Relaxed structures: amorphous La67Si22Mg11 oxynitride with 22% N

A learned potential made each cell by melting and quenching, and DFT then relaxed it at 0 K.

A cell of the glass, with its volume free (La29Mg5N13O47Si9), relaxed in r2SCAN+rVV10:
103
Lattice="11.7372 0 0 0 11.7372 0 0 0 11.7372" pbc="T T T"
La 9.362 2.366 0.017
N 3.796 9.952 0.188
O 6.744 9.487 0.314
La 4.717 5.385 0.401
La 3.62 0.717 0.469
O 4.736 3.003 0.577
Si 6.762 7.969 0.966
La 9.058 5.979 1.122
N 11.221 0.734 1.301
O 5.065 7.756 1.279
O 10.831 3.851 1.379
La 1.12 6.819 1.477
O 8.016 4.027 1.592
Si 4.081 9.058 1.597
O 11.397 8.655 1.809
O 5.388 0.576 2.034
La 0.906 2.675 2.286
O 2.676 8.509 2.272
N 8.562 1.266 2.394
La 6.236 2.71 2.408
O 2.92 5.518 2.398
N 7.774 7.894 2.361
La 7.164 10.844 2.403
O 2.406 0.786 2.49
La 0.93 10.505 2.527
Si 10.106 0.533 2.603
O 5.391 4.977 2.893
O 4.764 9.811 2.89
N 10.016 10.743 3.326
La 9.516 3.336 3.457
Si 4.015 5.571 3.58
O 9.686 5.838 3.62
O 10.989 1.47 3.736
La 9.914 8.502 3.755
O 0.134 4.269 4.042
La 4.042 0.198 4.141
La 7.133 6.302 4.126
O 0.258 6.972 4.072
O 4.544 7.016 4.19
Mg 3.564 8.755 4.186
O 5.298 2.184 4.537
Si 11.117 5.649 4.497
O 2.236 10.227 4.515
O 6.537 11.39 4.669
O 7.782 3.869 4.9
O 3.559 4.809 4.938
O 2.434 2.213 5.447
O 7.994 7.918 5.458
Mg 4.19 3.15 5.747
La 10.488 11.615 5.717
La 7.208 1.569 5.822
O 11.137 9.135 5.995
Mg 0.341 7.423 6.097
O 4.275 9.105 6.076
N 10.934 5.627 6.188
La 6.565 9.717 6.348
La 1.527 4.523 6.453
Si 2.081 1.24 6.732
La 4.368 6.805 6.691
N 0.733 0.255 6.846
O 3.457 0.297 6.852
N 9.429 1.977 6.901
N 2.153 7.084 6.908
La 2.065 9.908 6.881
La 8.918 4.343 7.023
O 8.663 10.725 6.98
O 6.382 4.975 7.289
O 5.587 2.428 7.461
O 3.842 4.306 7.507
La 9.446 8.438 7.7
O 1.949 2.328 7.962
Si 5.353 3.961 8.102
Mg 4.706 0.783 8.278
O 6.827 8.369 8.253
O 6.063 11.146 8.378
La 11.3 2.011 8.54
O 8.97 6.211 8.508
O 1.097 4.729 8.764
O 11.467 7.939 9.026
O 4.484 7.279 9.226
La 8.389 11.679 9.18
La 6.825 6.325 9.367
La 2.173 7.038 9.392
O 2.803 9.707 9.438
O 9.862 3.574 9.628
La 10.904 5.635 9.643
O 9.15 9.636 9.722
N 5.388 4.206 9.759
La 2.761 3.413 9.933
La 5.361 9.424 9.875
O 4.226 1.39 10.03
N 10.711 0.63 10.313
Mg 5.812 2.449 10.657
O 7.461 1.465 10.784
La 10.939 9.143 11.047
Si 2.339 9.784 11.032
O 2.571 5.458 11.225
O 1.618 8.325 11.329
O 1.309 1.919 11.422
Si 0.229 0.591 11.483
N 1.207 10.923 11.547
O 10.885 6.728 11.648
N 7.029 6.642 11.68

A cell of the glass, with its volume free (La27Mg4N13O45Si10), relaxed in r2SCAN+rVV10:
99
Lattice="11.5215 0 0 0 11.5215 0 0 0 11.5215" pbc="T T T"
Si 1.586 1.144 0.058
N 9.647 2.665 0.138
Si 5.213 4.377 0.142
La 2.153 9.533 0.111
Mg 5.717 8.168 0.192
O 2.937 0.378 0.546
N 11.276 5.119 0.56
O 2.148 7.063 0.612
O 6.957 9.783 0.815
N 6.637 3.938 0.948
La 8.841 5.339 0.887
N 4.25 5.523 1.008
O 9.783 7.67 1.094
O 1.033 2.247 1.163
O 4.288 9.245 1.193
O 6.803 7.001 1.337
La 10.109 0.631 1.529
La 5.144 11.52 1.496
N 7.172 1.299 1.746
Mg 11.123 3.507 1.865
La 2.859 3.658 2.117
La 0.298 6.825 2.239
Si 6.43 2.762 2.269
La 8.136 8.52 2.52
O 1.697 8.785 2.6
N 4.767 2.529 2.815
La 3.707 7.794 2.895
La 6.067 5.57 2.975
O 8.8 10.721 3.127
O 10.137 2.333 3.176
O 11.31 4.896 3.447
O 2.4 5.897 3.428
N 11.364 11.144 3.647
N 7.2 3.533 3.669
O 8.099 6.441 3.826
O 5.464 11.226 4.009
O 6.143 8.652 4.053
La 7.637 1.05 4.291
Si 9.956 10.472 4.301
O 2.061 2.95 4.365
La 9.347 4.492 4.55
O 3.724 9.439 4.689
N 9.961 8.836 4.804
La 1.368 9.757 4.751
Si 5.317 9.829 4.914
La 3.792 1.44 4.985
La 0.024 1.612 4.988
O 5.205 6.091 5.147
La 1.451 5.013 5.341
O 9.4 11.454 5.523
O 1.896 0.291 5.729
O 5.938 1.662 5.894
La 7.47 7.663 5.906
O 8.735 2.634 6.168
La 6.455 3.779 6.167
N 11.038 3.978 6.347
O 11.317 6.995 6.33
Si 10.546 8.486 6.391
N 5.848 9.849 6.543
Si 4.432 6.116 6.588
O 8.315 5.595 6.691
O 3.923 4.58 6.835
O 3.211 7.153 6.842
N 0.154 9.593 7.088
Si 10.013 2.891 7.246
Mg 10.314 5.589 7.474
O 9.26 8.381 7.469
O 5.68 6.58 7.588
O 3.581 1.465 7.741
N 10.955 1.515 7.69
La 9.521 11.166 7.908
La 5.815 0.624 7.99
La 1.632 0.238 8.122
La 1.315 7.831 8.243
O 6.064 3.068 8.432
O 9.42 3.773 8.547
La 4.777 8.706 8.458
O 7.919 0.926 8.645
La 7.312 5.203 8.892
O 11.343 6.089 9.05
O 2.751 9.76 9.003
La 3.717 3.451 9.112
O 6.681 8.898 9.944
O 1.728 1.917 10.122
La 11.196 3.472 10.192
O 5.439 5.023 10.188
O 2.539 5.461 10.163
La 9.727 8.164 10.287
O 8.593 6.176 10.383
O 0.473 8.306 10.439
O 4.172 7.561 10.543
O 8.787 10.476 10.508
O 6.153 11.467 10.535
La 7.604 2.028 10.837
Mg 0.766 6.274 10.775
Si 7.197 10.223 10.784
Si 3.376 6.339 11.293
O 4.259 3.061 11.393
O 0.461 11.472 11.447

A cell of the glass, with its volume free (La29Mg5N13O47Si9), relaxed in r2SCAN+rVV10:
103
Lattice="11.7526 0 0 0 11.7526 0 0 0 11.7526" pbc="T T T"
La 1.529 3.289 0.247
La 10.241 0.973 0.378
O 1.368 6.427 0.406
O 7.308 2.087 0.64
La 5.047 2.96 0.642
O 8.957 10.795 0.81
La 3.009 11.561 0.81
O 10.589 8.273 0.916
La 1.074 8.676 0.938
La 10.559 5.919 1.044
O 7.121 8.482 1.046
La 3.669 6.326 1.103
Si 5.554 9.072 1.145
N 5.405 10.756 1.317
N 0.716 1.164 1.597
O 3.302 3.988 1.615
O 5.964 5.289 1.708
La 7.931 3.484 2.382
O 0.341 3.789 2.378
N 2.385 10.006 2.361
O 4.985 8.291 2.508
La 9.235 9.226 2.525
O 10.086 2.108 2.656
O 8.767 5.744 2.734
Si 0.03 2.199 2.786
O 5.571 2.741 3.082
Mg 4.547 4.492 3.297
N 3.226 6.103 3.385
O 11.627 6.235 3.427
O 0.203 8.71 3.4
Mg 1.448 5.046 3.501
La 6.559 6.805 3.542
La 0.669 11.018 3.723
La 6.005 10.833 3.776
O 7.462 9.024 4.088
O 9.977 10.744 4.095
La 3.076 8.358 4.184
N 0.438 1.683 4.379
Si 11.699 7.525 4.497
O 8.298 3.264 4.655
La 9.968 5.141 4.835
O 5.832 5.034 4.897
La 9.453 1.168 4.956
O 7.103 0.549 5.092
O 0.743 4.238 5.268
N 10.275 7.57 5.386
O 4.516 10.18 5.387
La 6.056 2.689 5.466
O 1.283 7.249 5.482
O 1.637 10.073 5.618
Si 0.443 2.651 5.788
O 4.913 7.681 6.021
La 8.965 9.428 6.007
N 10.673 2.575 6.527
Si 4.975 9.197 6.695
O 8.671 5.389 6.767
La 2.857 11.534 6.792
O 1.686 2.363 6.878
O 4.761 1.178 6.998
La 2.024 5.009 7.078
N 6.612 9.573 7.105
O 9.31 11.541 7.082
Mg 9.037 3.507 7.184
La 6.189 5.881 7.298
O 7.4 2.597 7.498
La 1.547 8.417 7.646
La 6.912 0.314 7.872
N 3.796 9.535 7.887
N 4.404 4.495 8.09
O 0.445 6.201 8.174
O 8.682 8.388 8.374
La 10.752 0.893 8.545
O 1.108 10.888 8.47
Si 7.139 8.955 8.583
La 9.797 6.266 8.653
La 3.838 2.247 8.955
O 9.749 3.781 9.031
O 6.13 7.801 9.144
O 7.387 5.357 9.291
N 3.087 6.808 9.263
Si 3.77 5.27 9.512
Mg 4.239 8.439 9.628
O 7.323 10.124 9.712
O 2.39 4.33 9.838
O 0.257 8.681 9.756
O 8.826 1.062 9.885
N 5.769 1.451 9.901
La 7.501 3.065 9.935
Si 0.739 10.292 9.97
Mg 1.248 6.14 10.083
Si 10.54 3.718 10.441
O 11.486 2.402 10.478
N 11.185 11.09 10.621
O 11.429 5.048 10.653
La 9.602 9.285 10.719
O 4.778 5.021 10.839
O 9.143 6.856 10.927
O 2.078 10.153 10.93
La 6.859 6.566 11.179
O 3.215 1.896 11.364
La 6.92 11.703 11.459
O 4.773 8.341 11.621
O 9.507 3.701 11.718

A cell of the glass, with its volume free (La29Mg5N13O47Si9), relaxed in r2SCAN+rVV10:
103
Lattice="11.7393 0 0 0 11.7393 0 0 0 11.7393" pbc="T T T"
N 8.499 9.561 0.471
La 1.76 10.456 0.469
O 11.187 4.215 0.606
Si 9.746 10.752 0.743
N 5.689 1.694 0.84
O 8.367 3.382 0.894
Mg 0.728 5.747 0.949
La 10.583 1.827 1.04
O 1.444 7.86 1.047
O 4.977 6.639 1.317
O 9.996 7.436 1.26
O 2.355 4.604 1.597
O 1.122 1.874 1.673
Si 8.755 8.407 1.7
La 6.581 10.915 1.651
N 11.1 10.417 1.831
La 9.387 5.216 1.946
N 7.432 7.346 1.911
N 8.953 0.084 2.091
Si 5.814 7.595 2.341
O 5.263 9.119 2.362
La 3.645 1.247 2.463
O 11.542 5.869 2.81
La 0.012 8.184 2.799
O 2.642 10.946 2.835
La 7.253 2.381 2.854
La 4.085 5.125 3.066
Si 9.85 10.698 3.083
N 9.079 9.172 3.233
O 10.105 3.052 3.317
O 5.707 0.377 3.466
La 0.781 3.679 3.467
O 5.333 3.301 3.934
O 5.44 7.054 3.852
O 8.132 5.051 4.01
O 2.618 2.213 4.338
La 3.522 8.89 4.264
N 2.489 6.142 4.42
O 10.377 11.282 4.525
Mg 9.909 1.504 4.642
La 7.849 7.474 4.636
O 7.986 1.707 4.915
O 1.168 9.133 4.925
La 1.178 11.71 4.906
Mg 9.704 4.356 4.975
O 11.703 1.872 5.336
Mg 4.072 2.822 5.439
O 11.555 4.656 5.417
La 6.283 0.041 5.646
La 0.314 6.896 5.821
N 9.8 7.523 5.882
O 4.492 10.074 5.863
La 6.805 4.269 6.001
Si 3.137 5.98 5.96
O 7.416 9.67 6.049
O 4.244 4.752 6.115
O 3.716 7.439 6.471
La 9.681 9.699 6.604
O 8.871 4.413 6.723
O 6.922 6.594 6.753
N 4.773 1.683 6.942
O 2.004 5.492 7.122
La 0.4 3.35 7.164
O 1.429 11.567 7.207
La 5.733 8.513 7.385
O 7.311 1.577 7.653
La 9.097 6.419 7.937
O 10.2 2.255 8.03
O 0.328 7.919 7.961
La 2.176 9.168 8.056
Si 5.812 2.151 8.186
O 9.161 11.683 8.245
O 6.078 3.775 8.316
Si 8.781 1.548 8.406
O 11.21 5.155 8.513
O 8.764 8.744 8.519
La 3.161 0.735 8.615
La 3.871 4.761 8.691
O 4.272 10.272 8.85
O 2.336 2.97 8.858
Mg 1.038 6.299 8.966
O 2.9 7.152 9.168
La 11.439 0.257 9.287
N 5.263 1.721 9.731
O 8.473 2.147 9.887
N 6.023 8.575 9.897
La 8.027 10.339 9.95
O 1.459 10.678 9.923
La 10.211 3.963 10.169
O 8.335 5.409 10.253
Si 4.894 9.783 10.322
O 0.017 2.126 10.582
O 5.053 5.255 10.641
O 1.466 5.428 10.763
La 6.708 3.402 10.94
La 6.813 6.859 11.145
N 5.737 11.06 11.092
N 10.112 11.531 11.079
Si 5.024 0.883 11.224
O 3.637 9.316 11.285
O 3.344 0.804 11.442
La 1.891 3.125 11.45
La 3.22 6.98 11.418

A cell of the glass, with its volume free (La27Mg4N13O45Si10), relaxed in r2SCAN+rVV10:
99
Lattice="11.5081 0 0 0 11.5081 0 0 0 11.5081" pbc="T T T"
O 4.999 1.376 0.089
La 9.159 1.466 0.474
O 0.549 6.088 0.52
N 9.66 8.028 0.652
O 3.656 7.229 0.814
Si 7.628 4.267 1.212
O 6.186 5.084 1.231
O 1.346 9.488 1.175
O 10.904 2.981 1.342
O 7.674 10.15 1.437
Mg 9.639 9.988 1.576
La 2.6 5.33 1.724
O 8.674 5.509 1.651
La 7.568 7.679 1.66
Mg 11.502 7.819 1.666
N 0.712 0.527 1.776
O 4.93 10.455 1.916
O 1.861 2.946 2.033
La 3.507 0.826 2.153
Si 0.427 2.093 2.338
O 7.735 3.264 2.521
Si 0.95 10.498 2.522
La 3.535 8.654 2.614
O 1.515 7.172 2.916
N 11.056 9.668 3.047
O 9.167 0.086 3.303
La 10.075 4.421 3.294
O 3.968 4.3 3.416
O 5.849 7.428 3.53
N 2.366 10.582 3.465
O 10.543 6.755 3.627
La 6.663 10.866 3.661
N 11.449 2.395 3.95
La 6.119 4.797 3.889
O 4.709 0.977 4.132
Si 0.577 6.68 4.144
O 8.584 9.223 4.059
Si 9.877 10.279 4.07
O 0.874 5.114 4.495
La 2.365 3.124 4.556
O 8.541 4.678 5.01
O 5.082 9.445 5.034
Si 5.271 7.768 5.092
La 9.636 1.563 5.222
N 3.681 7.119 5.244
Mg 3.334 10.637 5.222
La 8.706 7.289 5.349
O 0.828 7.637 5.431
O 10.317 10.786 5.561
O 7.348 0.501 5.696
O 5.86 3.91 5.977
N 6.36 6.983 6.146
Si 2.353 7.622 6.135
La 5.383 1.688 6.297
O 2.412 9.225 6.49
O 3.455 0.279 6.81
N 2.723 3.557 6.759
O 10.202 6.085 6.899
La 0.461 4.456 7.216
La 4.275 5.356 7.201
N 10.069 2.537 7.429
La 8.011 4.305 7.356
O 2.064 6.634 7.428
N 9.026 8.508 7.425
La 0.011 9.518 7.383
Mg 2.675 1.816 7.776
La 8.027 0.01 8.01
O 7.047 2.152 7.973
Si 9.758 7.089 8.162
La 3.816 9.824 8.341
La 6.753 7.717 8.405
O 10.582 11.47 8.505
Si 10.866 1.626 8.624
O 0.988 1.885 8.626
O 6.317 10.074 8.716
O 5.882 4.901 8.882
N 8.572 6.193 9.01
O 4.299 7.527 8.979
O 4.147 1.758 9.105
N 10.953 7.754 9.194
O 1.621 9.53 9.194
O 0.363 4.952 9.409
La 1.609 7.046 9.931
La 6.319 2.782 10.043
O 10.617 1.972 10.225
O 7.61 0.592 10.35
La 9.196 9.138 10.294
O 3.758 10.92 10.427
Si 3.824 1.039 10.512
La 5.04 6.179 10.829
La 1.099 3.363 10.878
O 3.036 4.845 10.929
La 0.913 11.046 10.868
La 9.901 5.675 10.961
O 6.748 8.099 11.043
O 2.412 1.444 11.164
N 8.146 3.608 11.28
La 6.089 10.486 11.287
O 10.181 10.851 11.436

A cell of the glass, with its volume free (La29Mg5N13O47Si9), relaxed in r2SCAN+rVV10:
103
Lattice="11.8376 0 0 0 11.8376 0 0 0 11.8376" pbc="T T T"
O 4.156 5.464 0.014
La 2.342 8.698 0.126
O 11.476 4.234 0.302
O 2.811 11.137 0.529
O 0.503 0.671 0.586
O 8.207 2.289 0.808
O 10.18 7.02 0.825
O 7.409 5.51 0.864
La 5.42 10.736 0.875
O 2.273 3.139 1.14
N 1.892 6.336 1.307
La 9.148 9.315 1.327
Mg 11.675 5.911 1.393
O 4.33 7.546 1.386
O 6.892 8.832 1.437
Si 1.429 11.423 1.444
Si 3.628 6.005 1.474
O 0.802 9.921 1.676
O 5.078 1.231 1.796
La 6.329 3.654 1.946
La 0.321 2.715 2.161
N 4.135 4.981 2.738
La 8.808 5.946 2.743
O 9.868 10.849 2.749
La 8.945 1.1 2.83
N 1.888 0.36 2.898
O 11.274 5.057 3.135
La 5.552 8.27 3.322
La 3.615 2.424 3.407
N 8.311 3.626 3.468
O 9.531 8.132 3.481
O 4.009 10.303 3.705
La 1.823 5.737 3.781
La 11.433 9.459 4.019
O 10.914 1.743 4.094
O 6.967 6.631 4.149
Si 2.729 11.282 4.054
O 3.697 7.311 4.216
O 7.588 0.712 4.634
N 1.689 3.274 4.615
N 5.334 2.88 4.82
O 0.883 7.62 4.789
Mg 7.3 2.666 4.994
La 5.116 5.339 4.983
O 1.612 10.504 5.011
O 3.327 0.563 5.114
La 10.174 3.836 5.115
La 5.664 11.683 5.382
O 6.403 9.196 5.471
La 0.808 1.169 5.657
La 8.604 8.044 5.691
La 2.812 8.523 5.846
Si 1.729 3.936 6.217
N 2.481 5.456 6.309
O 9.47 5.94 6.254
N 10.646 8.953 6.392
O 8.373 3.097 6.619
La 11.787 6.548 6.719
O 4.792 7.276 6.709
Mg 4.905 2.671 6.824
N 0.128 3.86 6.799
Si 5.83 8.522 6.895
O 2.732 2.739 7.197
O 5.512 4.516 7.184
O 4.804 9.737 7.298
O 5.766 0.95 7.377
O 0.121 0.344 7.737
O 7.092 7.902 7.691
O 1.516 8.139 7.834
La 7.709 5.08 7.899
La 8.224 1.403 8.184
La 11.471 10.003 8.177
La 3.865 5.717 8.278
Mg 11.587 4.048 8.769
Si 2.786 2.462 8.856
La 4.885 11.161 9.126
N 0.361 6.033 9.216
O 7.318 11.099 9.19
O 2.858 0.899 9.321
Si 1.275 7.484 9.361
O 1.366 3.015 9.517
N 4.049 3.37 9.513
O 10.314 2.684 9.554
N 7.167 2.878 9.57
O 9.103 5.532 9.633
O 9.815 11.466 9.712
O 5.934 5.297 9.815
La 11.771 1.042 10.018
O 2.736 7.081 10.03
Si 5.694 3.658 10.069
N 0.506 8.698 10.272
Si 8.443 10.74 10.314
La 10.271 7.31 10.407
O 8.798 9.164 10.587
O 5.401 0.38 11.023
O 4.786 9.356 10.997
La 1.9 4.819 11.181
La 9.139 3.909 11.277
Mg 6.984 1.463 11.369
La 5.963 7.091 11.482
O 5.618 3.088 11.615
La 3.607 1.674 11.782
O 7.96 11.352 11.777
